Relaxed surfaces of InSe (I4/m)

Miller indices refer to the conventional cell with roughly a = 16.2 Å, c = 4.1 Å. A slab's termination, or an adsorbate's site, needn't be the most stable one. Unless it was free, the lattice is the bulk crystal's, which may come from another functional.

A (100) slab (16 In and 16 Se atoms), relaxed in r2SCAN+rVV10:
32
Lattice="4.0174 0 0 0 15.8009 0 0 0 29.2178" pbc="T T F"
Se 0 5.009 6.883
In 2.009 4.363 8.279
Se 2.009 13.71 8.505
Se 2.009 1.672 8.748
In 0 12.08 9.046
Se 2.009 8.261 9.366
In 0 9.567 10.333
In 0 1.857 10.407
In 2.009 5.837 10.687
In 2.009 13.909 11.231
Se 0 15.41 11.936
Se 0 6.17 12.467
In 0 3.55 12.611
Se 0 9.898 12.939
In 2.009 11.639 12.882
Se 2.009 2.737 14.134
Se 2.009 13.064 15.083
In 2.009 4.162 16.336
Se 0 5.903 16.279
In 0 12.251 16.607
Se 0 9.631 16.751
Se 0 0.391 17.282
In 2.009 1.891 17.986
In 2.009 9.964 18.531
In 0 13.943 18.811
In 0 6.234 18.885
Se 2.009 7.54 19.852
In 0 3.721 20.172
Se 2.009 14.129 20.47
Se 2.009 2.091 20.712
In 2.009 11.438 20.939
Se 0 10.792 22.335

A (110) slab (8 In and 8 Se atoms), relaxed in r2SCAN+rVV10:
16
Lattice="4.0174 0 0 2.0087 11.1729 0 0 0 25.0613" pbc="T T F"
Se 4.017 2.627 6.678
In 2.009 3.583 7.85
In 2.009 6.091 9.177
Se 2.009 10.673 9.651
Se 2.009 3.184 10.569
Se 4.017 7.002 10.628
In 4.017 9.631 11.035
In 4.017 1.629 11.238
In 4.017 9.544 13.824
In 4.017 1.542 14.026
Se 4.017 4.171 14.433
Se 2.009 7.989 14.492
Se 2.009 0.5 15.411
In 2.009 5.082 15.884
In 2.009 7.59 17.212
Se 4.017 8.546 18.384

A (310) slab (24 In and 24 Se atoms), relaxed in r2SCAN+rVV10:
48
Lattice="4.0174 0 0 2.0087 24.9834 0 0 0 28.8644" pbc="T T F"
In 2.009 9.149 6.86
Se 2.009 12.117 6.905
In 4.017 15.838 7.921
Se 2.009 17.573 7.947
In 4.017 13.019 8.232
Se 4.017 9.396 8.982
Se 4.017 24.866 8.959
Se 2.009 21.039 9.488
In 4.017 7.111 9.824
Se 2.009 5.446 9.892
In 2.009 23.703 9.981
In 2.009 16.872 10.576
Se 4.017 12.538 10.83
In 4.017 20.653 11.127
In 2.009 14.183 11.359
Se 4.017 18.027 11.774
Se 4.017 1.943 12.169
In 2.009 5.679 12.608
Se 4.017 7.45 12.818
In 2.009 24.216 12.754
In 2.009 3.007 13.378
In 4.017 21.468 13.791
Se 2.009 14.786 13.923
Se 4.017 10.98 14.325
Se 4.017 23.997 14.539
Se 2.009 20.191 14.941
In 4.017 13.509 15.073
In 4.017 6.987 15.486
Se 2.009 2.543 16.046
In 2.009 10.761 16.111
In 4.017 4.315 16.257
Se 2.009 8.05 16.695
Se 4.017 16.95 17.091
In 2.009 20.794 17.506
In 4.017 14.323 17.737
Se 4.017 22.438 18.034
In 2.009 18.105 18.288
In 2.009 11.273 18.884
In 2.009 2.883 19.04
Se 4.017 4.548 18.972
Se 2.009 13.938 19.376
Se 2.009 0.597 19.882
Se 4.017 10.111 19.905
In 4.017 21.958 20.633
Se 2.009 17.404 20.917
In 4.017 19.139 20.944
In 4.017 0.845 22.004
Se 2.009 22.86 21.96

A (301) slab (32 In and 32 Se atoms), relaxed in r2SCAN+rVV10:
64
Lattice="12.6944 0 0 2.8606 12.3679 0 0 0 26.0806" pbc="T T F"
In 4.426 7.46 6.715
Se 9.38 3.655 7.534
Se 13.294 4.436 7.486
Se 3.415 0.448 7.805
In 5.531 2.142 7.819
Se 4.739 4.593 7.832
In 13.049 6.98 7.879
Se 10.643 7.745 8.308
In 7.822 10.716 8.326
Se 12.42 11.785 8.314
In 8.233 1.588 8.448
Se 2.215 8.572 8.475
Se 6.4 8.566 8.548
In 10.524 10.308 9.052
In 11.232 3.906 9.236
In 2.622 4.543 9.281
In 3.372 0.381 10.485
In 11.051 6.301 10.62
In 2.272 6.934 10.626
Se 11.593 1.768 10.791
Se 7.343 2.199 10.951
In 5.876 9.14 11.048
Se 4.182 11.189 11.02
Se 2.942 2.839 11.252
In 5.932 0.085 11.65
Se 8.672 6.422 11.655
Se 10.403 10.366 11.737
Se 4.519 7.067 11.947
Se 12.846 7.656 12.072
In 9.536 2.297 12.418
In 13.267 3.014 12.414
In 8.291 8.918 12.416
In 9.262 4.805 13.667
In 12.992 5.522 13.663
In 4.403 11.269 13.665
Se 9.682 0.163 14.008
Se 5.315 0.752 14.133
Se 2.292 9.821 14.344
Se 1.162 1.397 14.426
In 3.902 7.734 14.431
Se 6.892 4.98 14.829
In 6.819 11.047 15.033
Se 2.491 5.62 15.129
Se 8.512 8.998 15.061
Se 10.935 6.05 15.289
In 7.562 0.885 15.455
In 11.477 1.518 15.46
In 6.462 7.438 15.595
In 7.212 3.276 16.8
In 11.296 3.913 16.845
In 14.864 9.879 17.028
Se 6.294 11.62 17.533
In 1.6 6.231 17.633
Se 10.479 11.615 17.606
Se 11.886 0.074 17.773
Se 12.969 8.402 17.766
In 4.873 9.471 17.755
In 9.479 0.839 18.201
Se 5.095 3.226 18.248
In 4.303 5.677 18.261
Se 6.419 7.371 18.275
Se 13.148 4.164 18.547
Se 9.235 3.383 18.594
In 5.408 0.359 19.365
